Relaxed structures from a DFT study of B on C's site at the Lomer edge dislocation in C (Fd-3m)

They can include metastable forms and reference structures, such as a clean host or a free molecule. Learned potentials proposed many of the starting structures, and made any amorphous part.

The defect in the dipole's cell (BC559, charge -1), relaxed in r2SCAN:
560
Lattice="12.608 -12.6352 -1.2587 12.6073 12.6352 1.2585 0 0 10.0687" pbc="T T T"
C 12.607 -11.273 -0.001
C 13.98 -10.38 -0.001
C 11.47 -10.334 0
C 12.909 -7.665 -0.001
C 15.446 -7.687 -0.001
C 7.975 -7.568 0
C 10.436 -7.631 -0.001
C 11.686 -6.758 -0.001
C 14.19 -6.77 -0.001
C 16.752 -6.78 -0.001
C 6.722 -6.734 0
C 9.223 -6.74 0
C 5.481 -4.23 0
C 7.963 -4.23 -0.001
C 10.399 -4.131 -0.001
C 12.866 -4.069 0
C 15.414 -4.03 -0.001
C 18.024 -3.972 0.009
C 20.635 -3.973 0.009
C 6.722 -3.432 -0.001
C 4.309 -3.303 0
C 9.134 -3.303 -0.001
C 11.558 -3.19 -0.001
C 14.063 -3.147 -0.001
C 16.65 -3.084 -0.002
C 22.009 -3.084 -0.002
C 19.329 -3.02 0.027
C 5.922 -0.847 -0.001
C 7.521 -0.847 -0.001
C 0.981 -0.472 0
C 3.494 -0.545 0
C 9.949 -0.545 -0.001
C 12.463 -0.472 -0.001
C 14.996 -0.422 -0.001
C 23.663 -0.422 -0.001
C 17.587 -0.302 -0.005
C 21.072 -0.302 -0.005
C 12.465 -12.16 1.258
C 14.065 -9.485 1.258
C 11.56 -9.442 1.258
C 12.867 -8.562 1.258
C 15.412 -8.6 1.258
C 10.399 -8.501 1.258
C 6.722 -5.899 1.258
C 9.223 -5.893 1.258
C 11.686 -5.875 1.258
C 14.19 -5.861 1.258
C 16.752 -5.854 1.261
C 19.33 -5.848 1.259
C 5.469 -5.066 1.258
C 7.975 -5.066 1.258
C 10.435 -5.002 1.258
C 12.908 -4.966 1.258
C 15.445 -4.945 1.258
C 18.029 -4.908 1.26
C 6.722 -2.624 1.258
C 4.376 -2.437 1.258
C 9.068 -2.437 1.258
C 11.468 -2.297 1.258
C 13.978 -2.252 1.258
C 16.581 -2.182 1.257
C 22.078 -2.182 1.257
C 19.33 -2.09 1.265
C 5.636 -1.674 1.258
C 7.807 -1.674 1.258
C 3.314 -1.433 1.258
C 10.13 -1.433 1.258
C 12.604 -1.359 1.258
C 15.138 -1.307 1.258
C 23.521 -1.307 1.258
C 17.768 -1.185 1.256
C 20.891 -1.185 1.256
C 5.167 1.19 1.258
C 8.276 1.19 1.258
C 2.533 1.311 1.258
C 10.911 1.311 1.258
C 13.445 1.363 1.258
C 15.917 1.438 1.259
C 22.742 1.438 1.258
C 18.243 1.676 1.257
C 20.415 1.676 1.257
C 6.721 2.077 1.258
C 3.975 2.186 1.258
C 9.468 2.186 1.258
C 12.072 2.256 1.258
C 14.582 2.301 1.259
C 16.982 2.44 1.258
C 21.676 2.44 1.258
C 19.329 2.625 1.258
C 5.427 4.907 1.258
C 8.016 4.907 1.258
C 10.605 4.948 1.258
C 13.142 4.97 1.258
C 15.615 5.004 1.258
C 18.076 5.068 1.258
C 6.722 5.849 1.258
C 9.299 5.855 1.258
C 11.861 5.865 1.258
C 14.365 5.877 1.258
C 16.828 5.895 1.258
C 15.652 8.504 1.258
C 10.637 8.605 1.258
C 13.185 8.566 1.258
C 14.493 9.445 1.258
C 11.988 9.488 1.258
C 12.606 -11.273 2.516
C 13.979 -10.38 2.516
C 11.469 -10.335 2.517
C 12.909 -7.665 2.517
C 15.445 -7.688 2.517
C 7.975 -7.568 2.517
C 10.436 -7.631 2.517
C 11.686 -6.758 2.517
C 14.19 -6.77 2.516
C 16.751 -6.782 2.517
C 6.722 -6.734 2.517
C 9.223 -6.74 2.517
C 5.481 -4.23 2.517
C 7.963 -4.23 2.517
C 10.399 -4.131 2.517
C 12.866 -4.069 2.517
C 15.412 -4.032 2.517
C 18.016 -3.972 2.518
C 20.643 -3.972 2.518
C 6.722 -3.432 2.517
C 4.309 -3.303 2.517
C 9.134 -3.303 2.517
C 11.558 -3.19 2.517
C 14.063 -3.147 2.516
C 16.648 -3.087 2.516
C 22.011 -3.087 2.516
C 19.33 -2.994 2.523
C 5.922 -0.847 2.517
C 7.522 -0.847 2.517
C 0.98 -0.472 2.517
C 3.494 -0.546 2.517
C 9.95 -0.545 2.517
C 12.463 -0.472 2.516
C 14.997 -0.423 2.516
C 23.661 -0.423 2.516
C 17.604 -0.311 2.515
C 21.055 -0.311 2.515
C 4.999 0.313 2.517
C 8.444 0.313 2.517
C 2.392 0.426 2.517
C 11.052 0.427 2.517
C 13.586 0.476 2.517
C 16.099 0.55 2.517
C 22.559 0.55 2.517
C 18.529 0.848 2.516
C 20.13 0.848 2.516
C 6.722 3 2.517
C 4.042 3.09 2.517
C 9.402 3.09 2.517
C 11.986 3.151 2.517
C 14.491 3.193 2.517
C 16.916 3.306 2.516
C 21.742 3.306 2.516
C 19.329 3.434 2.516
C 5.409 3.973 2.517
C 8.034 3.973 2.517
C 10.639 4.035 2.517
C 13.184 4.073 2.517
C 15.652 4.134 2.517
C 18.088 4.232 2.517
C 20.57 4.232 2.517
C 16.828 6.742 2.517
C 9.299 6.781 2.519
C 11.861 6.774 2.517
C 14.365 6.761 2.517
C 15.616 7.633 2.517
C 8.022 7.727 2.518
C 10.606 7.69 2.517
C 13.143 7.669 2.516
C 14.583 10.338 2.517
C 12.073 10.383 2.517
C 13.447 11.276 2.517
C 12.465 -12.16 3.775
C 14.065 -9.485 3.775
C 11.56 -9.442 3.775
C 12.867 -8.562 3.775
C 15.411 -8.601 3.775
C 10.399 -8.501 3.775
C 6.722 -5.899 3.775
C 9.223 -5.893 3.775
C 11.686 -5.875 3.775
C 14.19 -5.862 3.775
C 16.752 -5.853 3.775
C 19.33 -5.847 3.775
C 5.469 -5.066 3.775
C 7.975 -5.066 3.775
C 10.435 -5.002 3.775
C 12.908 -4.966 3.775
C 15.445 -4.945 3.775
C 18.033 -4.904 3.775
C 6.722 -2.624 3.775
C 4.376 -2.437 3.775
C 9.068 -2.437 3.775
C 11.468 -2.297 3.775
C 13.978 -2.253 3.775
C 16.582 -2.183 3.775
C 22.077 -2.183 3.775
C 19.33 -2.077 3.775
C 5.636 -1.674 3.775
C 7.808 -1.674 3.775
C 3.313 -1.433 3.775
C 10.13 -1.433 3.775
C 12.604 -1.359 3.775
C 15.139 -1.307 3.775
C 23.52 -1.307 3.775
C 17.772 -1.186 3.775
C 20.887 -1.187 3.775
C 5.167 1.19 3.775
C 8.276 1.19 3.775
C 2.533 1.311 3.775
C 10.911 1.311 3.775
C 13.445 1.363 3.775
C 15.919 1.436 3.775
C 22.739 1.436 3.775
C 18.243 1.675 3.775
C 20.415 1.675 3.775
C 6.721 2.076 3.775
C 3.975 2.186 3.775
C 9.468 2.186 3.775
C 12.072 2.256 3.775
C 14.582 2.301 3.775
C 16.983 2.439 3.775
C 21.676 2.439 3.775
C 19.329 2.625 3.775
C 5.426 4.905 3.776
C 8.017 4.906 3.776
C 10.606 4.947 3.776
C 13.142 4.97 3.775
C 15.616 5.004 3.775
C 18.076 5.068 3.775
C 6.722 5.848 3.775
C 9.3 5.853 3.776
C 11.861 5.865 3.775
C 14.365 5.877 3.775
C 16.828 5.895 3.775
C 15.652 8.504 3.775
C 10.639 8.603 3.775
C 13.185 8.566 3.775
C 14.493 9.445 3.775
C 11.987 9.488 3.775
C 12.607 -11.273 5.034
C 13.979 -10.38 5.034
C 11.47 -10.334 5.033
C 12.909 -7.666 5.034
C 15.445 -7.688 5.033
C 7.975 -7.568 5.034
C 10.436 -7.631 5.034
C 11.686 -6.758 5.034
C 14.19 -6.77 5.034
C 16.751 -6.782 5.033
C 6.722 -6.734 5.034
C 9.223 -6.74 5.034
C 5.481 -4.23 5.034
C 7.963 -4.23 5.034
C 10.399 -4.131 5.034
C 12.866 -4.069 5.034
C 15.412 -4.032 5.034
C 18.016 -3.971 5.032
C 20.643 -3.971 5.032
C 6.722 -3.432 5.034
C 4.309 -3.303 5.034
C 9.134 -3.303 5.034
C 11.558 -3.19 5.034
C 14.063 -3.147 5.034
C 16.648 -3.087 5.034
C 22.011 -3.087 5.034
C 19.33 -2.994 5.027
C 5.922 -0.847 5.034
C 7.522 -0.847 5.034
C 0.98 -0.472 5.034
C 3.494 -0.546 5.034
C 9.95 -0.545 5.034
C 12.463 -0.472 5.034
C 14.997 -0.423 5.034
C 23.661 -0.423 5.034
C 17.604 -0.311 5.035
C 21.055 -0.311 5.035
C 4.999 0.313 5.034
C 8.444 0.313 5.034
C 2.392 0.426 5.034
C 11.052 0.426 5.034
C 13.586 0.476 5.034
C 16.099 0.55 5.033
C 22.559 0.55 5.033
C 18.529 0.848 5.034
C 20.13 0.848 5.034
C 6.722 3 5.034
C 4.041 3.09 5.034
C 9.402 3.09 5.034
C 11.987 3.15 5.034
C 14.491 3.193 5.033
C 16.916 3.306 5.034
C 21.742 3.306 5.034
C 19.329 3.434 5.034
C 5.409 3.972 5.034
C 8.034 3.972 5.034
C 10.64 4.034 5.034
C 13.184 4.073 5.034
C 15.652 4.134 5.034
C 18.088 4.232 5.033
C 20.57 4.232 5.033
C 16.828 6.742 5.034
C 9.299 6.782 5.034
C 11.861 6.773 5.034
C 14.365 6.761 5.034
C 15.616 7.633 5.034
C 8.018 7.731 5.034
C 10.606 7.69 5.034
C 13.143 7.669 5.034
C 14.583 10.338 5.034
C 12.072 10.383 5.034
C 13.446 11.276 5.034
C 12.465 -12.16 6.292
C 14.065 -9.485 6.292
C 11.56 -9.442 6.292
C 12.867 -8.563 6.292
C 15.412 -8.6 6.292
C 10.399 -8.501 6.292
C 6.722 -5.899 6.292
C 9.223 -5.893 6.292
C 11.686 -5.875 6.292
C 14.19 -5.862 6.292
C 16.752 -5.854 6.29
C 19.33 -5.848 6.291
C 5.469 -5.066 6.292
C 7.975 -5.066 6.292
C 10.435 -5.002 6.292
C 12.908 -4.966 6.292
C 15.445 -4.945 6.292
C 18.029 -4.908 6.291
C 6.722 -2.624 6.292
C 4.376 -2.437 6.292
C 9.068 -2.437 6.292
C 11.468 -2.297 6.292
C 13.978 -2.252 6.292
C 16.581 -2.182 6.293
C 22.078 -2.182 6.293
C 19.33 -2.09 6.286
C 5.636 -1.674 6.292
C 7.807 -1.674 6.292
C 3.314 -1.433 6.292
C 10.13 -1.433 6.292
C 12.604 -1.359 6.292
C 15.138 -1.307 6.292
C 23.521 -1.307 6.292
C 17.768 -1.185 6.294
C 20.891 -1.185 6.294
C 5.167 1.19 6.292
C 8.276 1.19 6.292
C 2.533 1.311 6.292
C 10.911 1.311 6.292
C 13.445 1.363 6.292
C 15.917 1.438 6.292
C 22.742 1.438 6.292
C 18.243 1.676 6.293
C 20.415 1.675 6.293
C 6.721 2.076 6.292
C 3.975 2.186 6.292
C 9.468 2.186 6.292
C 12.072 2.256 6.292
C 14.582 2.301 6.291
C 16.982 2.44 6.292
C 21.676 2.439 6.292
C 19.329 2.625 6.292
C 5.426 4.905 6.292
C 8.017 4.905 6.292
C 10.606 4.947 6.292
C 13.143 4.969 6.292
C 15.616 5.004 6.292
C 18.076 5.068 6.292
C 6.722 5.848 6.292
C 9.3 5.853 6.292
C 11.861 5.865 6.292
C 14.365 5.877 6.292
C 16.828 5.895 6.292
C 15.652 8.504 6.292
C 10.639 8.603 6.292
C 13.185 8.566 6.292
C 14.493 9.445 6.292
C 11.987 9.488 6.292
C 18.024 -3.972 7.541
C 20.636 -3.973 7.541
C 19.329 -3.02 7.523
C 16.1 0.551 7.547
C 22.559 0.551 7.547
C 9.299 6.781 7.548
C 8.022 7.727 7.549
C 12.606 -11.273 7.551
C 13.979 -10.38 7.551
C 11.469 -10.335 7.551
C 12.909 -7.665 7.551
C 15.446 -7.687 7.551
C 7.975 -7.568 7.551
C 10.436 -7.631 7.551
C 11.686 -6.758 7.551
C 14.19 -6.77 7.551
C 16.752 -6.78 7.551
C 6.722 -6.734 7.551
C 9.223 -6.74 7.551
C 5.481 -4.23 7.551
C 7.963 -4.23 7.551
C 10.399 -4.131 7.551
C 12.866 -4.069 7.551
C 15.414 -4.03 7.551
C 6.722 -3.432 7.551
C 4.309 -3.303 7.551
C 9.134 -3.304 7.551
C 11.558 -3.19 7.551
C 14.063 -3.147 7.551
C 16.65 -3.084 7.552
C 22.009 -3.084 7.552
C 5.922 -0.847 7.551
C 7.522 -0.847 7.551
C 0.981 -0.472 7.551
C 3.494 -0.545 7.551
C 9.949 -0.545 7.551
C 12.463 -0.472 7.551
C 14.996 -0.422 7.551
C 23.663 -0.422 7.551
C 17.587 -0.302 7.555
C 21.072 -0.302 7.555
C 4.999 0.313 7.551
C 8.444 0.313 7.551
C 2.392 0.426 7.551
C 11.052 0.426 7.551
C 13.586 0.475 7.551
C 18.526 0.847 7.551
C 20.133 0.847 7.551
C 6.722 3 7.551
C 4.042 3.09 7.551
C 9.402 3.09 7.551
C 11.986 3.151 7.551
C 14.492 3.193 7.551
C 16.916 3.305 7.551
C 21.742 3.305 7.551
C 19.329 3.434 7.551
C 5.409 3.973 7.551
C 8.034 3.973 7.551
C 10.639 4.035 7.551
C 13.185 4.073 7.551
C 15.652 4.134 7.551
C 18.088 4.232 7.551
C 20.57 4.232 7.551
C 16.828 6.742 7.551
C 11.861 6.774 7.551
C 14.365 6.761 7.551
C 15.616 7.633 7.551
C 10.606 7.69 7.551
C 13.143 7.669 7.551
C 14.583 10.338 7.551
C 12.073 10.383 7.551
C 13.447 11.276 7.551
C 12.465 -12.16 8.81
C 14.065 -9.484 8.809
C 11.56 -9.442 8.809
C 12.867 -8.562 8.809
C 15.412 -8.6 8.809
C 10.399 -8.501 8.81
C 6.722 -5.899 8.81
C 9.223 -5.893 8.809
C 11.686 -5.874 8.809
C 14.191 -5.861 8.809
C 16.755 -5.85 8.809
C 19.33 -5.844 8.809
C 5.469 -5.066 8.81
C 7.975 -5.066 8.809
C 10.435 -5.002 8.809
C 12.908 -4.966 8.809
C 15.447 -4.943 8.809
C 18.037 -4.901 8.809
C 6.722 -2.624 8.81
C 4.376 -2.437 8.81
C 9.067 -2.437 8.809
C 11.466 -2.297 8.809
C 13.975 -2.251 8.809
C 16.575 -2.171 8.809
C 22.085 -2.171 8.809
B 19.329 -2.043 8.809
C 5.636 -1.674 8.81
C 7.807 -1.674 8.809
C 3.314 -1.433 8.81
C 10.129 -1.433 8.809
C 12.603 -1.36 8.809
C 15.136 -1.31 8.809
C 23.523 -1.31 8.809
C 17.756 -1.171 8.809
C 20.903 -1.171 8.809
C 5.167 1.19 8.81
C 8.276 1.19 8.81
C 2.533 1.311 8.81
C 10.911 1.311 8.81
C 13.445 1.363 8.81
C 15.918 1.437 8.809
C 22.741 1.437 8.809
C 18.243 1.676 8.809
C 20.415 1.675 8.809
C 6.721 2.077 8.81
C 3.975 2.186 8.81
C 9.468 2.186 8.81
C 12.072 2.256 8.81
C 14.582 2.3 8.81
C 16.983 2.439 8.809
C 21.676 2.439 8.809
C 19.329 2.625 8.809
C 5.427 4.907 8.809
C 8.016 4.907 8.809
C 10.605 4.948 8.81
C 13.142 4.97 8.81
C 15.615 5.004 8.809
C 18.076 5.067 8.809
C 6.722 5.849 8.81
C 9.299 5.855 8.809
C 11.861 5.865 8.81
C 14.365 5.877 8.81
C 16.828 5.895 8.809
C 15.652 8.504 8.809
C 10.637 8.605 8.809
C 13.185 8.566 8.809
C 14.493 9.445 8.809
C 11.988 9.488 8.81
C 4.999 0.313 10.068
C 8.444 0.313 10.068
C 2.392 0.426 10.068
C 11.052 0.426 10.068
C 13.586 0.475 10.068
C 16.1 0.551 10.072
C 22.559 0.551 10.072
C 18.526 0.847 10.068
C 20.133 0.847 10.068
C 6.722 3 10.068
C 4.042 3.091 10.068
C 9.402 3.09 10.068
C 11.986 3.151 10.068
C 14.492 3.193 10.068
C 16.916 3.305 10.068
C 21.742 3.305 10.068
C 19.329 3.434 10.068
C 5.409 3.973 10.068
C 8.034 3.973 10.068
C 10.639 4.035 10.068
C 13.184 4.073 10.068
C 15.652 4.134 10.068
C 18.088 4.232 10.068
C 20.57 4.232 10.068
C 16.828 6.742 10.068
C 9.296 6.786 10.068
C 11.86 6.774 10.068
C 14.365 6.761 10.068
C 15.616 7.633 10.068
C 8.014 7.735 10.068
C 10.604 7.692 10.068
C 13.143 7.669 10.068
C 14.584 10.339 10.068
C 12.076 10.385 10.068
C 13.448 11.276 10.068
